Relaxed surfaces of Zr3C2Sn2 (R-3m)

Miller indices refer to the conventional cell with roughly a = 3.4 Å, c = 37.6 Å. A slab's termination, or an adsorbate's site, needn't be the most stable one. Unless it was free, the lattice is the bulk crystal's, which may come from another functional.

A (0001) slab (2 C, 2 Sn and 3 Zr atoms), relaxed in r2SCAN:
7
Lattice="3.3845 0 0 -1.6922 2.9311 0 0 0 24.9813" pbc="T T F"
Sn 0 0 7.314
Zr 0 1.954 9.92
C 1.692 0.977 11.084
Zr 0 0 12.491
C 0 1.954 13.897
Zr 1.692 0.977 15.062
Sn 0 0 17.667
